Relaxed structures: In0.1875Al0.8125As0.8125Sb0.1875/Al0.25Ga0.75As on GaAs(001)

Each layer is strained to the substrate's lattice, and an alloy is one quasirandom cell.

Bulk In0.1875Al0.8125As0.8125Sb0.1875, strained in its (001) plane (13 Al, 13 As, 3 In and 3 Sb atoms), relaxed in r2SCAN+rVV10:
32
Lattice="7.9917 0 0 0 7.9917 0 0 0 12.0096" pbc="T T T"
Al 3.91 7.977 0.648
In 0.094 0.003 0.662
In 0.015 3.995 0.782
Al 3.975 4.015 0.754
As 2.112 4.02 2.306
As 5.878 4.032 2.305
As 2.125 7.969 2.29
Sb 5.898 7.979 2.286
Al 2.136 2.005 3.663
Al 5.841 2.1 3.777
Al 2.049 5.988 3.754
Al 5.962 5.919 3.868
Sb 0.028 1.945 5.171
As 0.043 6.034 5.175
As 3.947 2.036 5.302
As 3.964 5.96 5.296
Al 3.907 7.989 6.671
Al 3.973 4.002 6.778
Al 0.112 7.886 6.753
In 0.008 4.067 6.882
Sb 5.973 7.978 8.249
As 2.132 4.003 8.346
As 5.852 4.006 8.347
As 2.041 7.973 8.26
Al 2.045 1.995 9.714
Al 2.055 5.989 9.729
Al 5.938 2.071 9.821
Al 5.925 5.919 9.837
As 0.029 2.042 11.079
As 0.027 5.952 11.081
As 3.955 2.021 11.287
As 3.952 5.971 11.282

A superlattice of the two layers (26 Al, 43 As, 17 Ga, 5 In and 5 Sb atoms), relaxed in r2SCAN:
96
Lattice="7.9917 0 0 0 7.9917 0 0 0 34.9863" pbc="T T T"
Al 3.911 7.969 0.68
In 0.096 0.007 0.759
Al 4.002 4.028 0.798
In 7.973 3.997 0.848
As 2.116 4.026 2.329
As 2.146 7.968 2.344
Sb 5.879 7.978 2.342
As 5.868 4.04 2.381
Al 2.147 2.015 3.696
Al 5.833 2.097 3.829
Al 2.056 5.983 3.796
Al 5.96 5.927 3.927
Sb 0.032 1.943 5.196
As 0.05 6.033 5.214
As 3.942 2.04 5.349
As 3.962 5.959 5.343
Al 3.906 7.99 6.707
Al 3.974 4.003 6.818
Al 0.116 7.889 6.781
In 0.011 4.06 6.913
As 2.041 7.976 8.287
Sb 5.977 7.981 8.275
As 2.133 4.003 8.378
As 5.854 4.006 8.377
Al 2.049 1.993 9.736
Al 2.056 5.993 9.749
Al 5.937 2.072 9.846
Al 5.926 5.921 9.86
As 0.032 2.043 11.091
As 0.03 5.95 11.094
As 3.953 2.014 11.31
As 3.95 5.977 11.3
In 0.091 0.004 12.672
Al 3.912 7.974 12.688
In 0.031 3.994 12.799
Al 3.963 4.015 12.768
As 2.117 4.016 14.341
As 5.878 4.032 14.286
As 2.109 7.966 14.31
Sb 5.913 7.976 14.312
Al 2.127 1.99 15.688
Al 5.858 2.119 15.766
Al 2.036 5.995 15.78
Al 5.978 5.894 15.86
Sb 0.015 2.004 17.203
As 0.028 5.968 17.215
As 3.971 2.015 17.279
As 3.985 5.977 17.267
Ga 3.975 4.003 18.709
Ga 0.03 4.066 18.745
Al 0.001 7.886 18.72
Ga 4.004 7.984 18.676
As 5.989 4.014 20.114
As 2.011 7.974 20.113
As 5.988 7.971 20.115
As 2.013 4.014 20.162
Al 1.999 1.987 21.522
Ga 5.997 1.998 21.515
Al 2.018 6.005 21.558
Ga 5.973 5.991 21.552
As 0.001 1.995 22.933
As 3.998 1.995 22.935
As 7.99 5.996 22.938
As 3.997 5.995 22.978
Ga 7.989 3.996 24.349
Ga 4.001 0.008 24.369
Ga 7.987 0 24.351
Ga 3.999 3.988 24.366
As 1.991 0.006 25.769
As 6.001 0.004 25.771
As 1.992 3.991 25.769
As 6 3.993 25.771
Al 1.986 1.999 27.183
Ga 6 1.997 27.182
Ga 1.99 5.994 27.176
Ga 6 5.996 27.176
As 3.995 1.993 28.573
As 7.987 1.992 28.606
As 3.998 6.001 28.573
As 7.987 6.002 28.607
Al -0.001 0.005 30.032
Ga 3.994 0.002 29.994
Ga 4.004 3.997 29.967
Ga 7.981 3.995 30.011
As 2.014 0.007 31.431
As 5.971 0.004 31.427
As 2.018 3.995 31.378
As 5.968 3.995 31.418
Al 2.032 2.029 32.817
Ga 5.945 2.001 32.848
Al 2.018 5.97 32.8
Ga 5.958 5.995 32.834
As 0.009 2.029 34.154
As 0.008 5.97 34.155
As 3.971 2.032 34.328
As 3.969 5.965 34.278
